Relaxed surfaces of WC (Fm-3m)

Miller indices refer to the conventional cell with roughly a = 4.4 Å. A slab's termination, or an adsorbate's site, needn't be the most stable one. Unless it was free, the lattice is the bulk crystal's, which may come from another functional.

A (100) slab (7 C and 7 W atoms), relaxed in r2SCAN with the first 6 atoms held:
14
Lattice="3.0863 0 0 0 3.0863 0 0 0 27.8341" pbc="T T F"
W 0 0 11.735
C 1.543 1.543 11.735
C 0 0 13.917
W 1.543 1.543 13.917
W 0 0 16.099
C 1.543 1.543 16.099
C 1.543 1.543 7.221
W 0 0 7.529
C 0 0 9.525
W 1.543 1.543 9.575
C 0 0 18.309
W 1.543 1.543 18.259
W 0 0 20.305
C 1.543 1.543 20.613
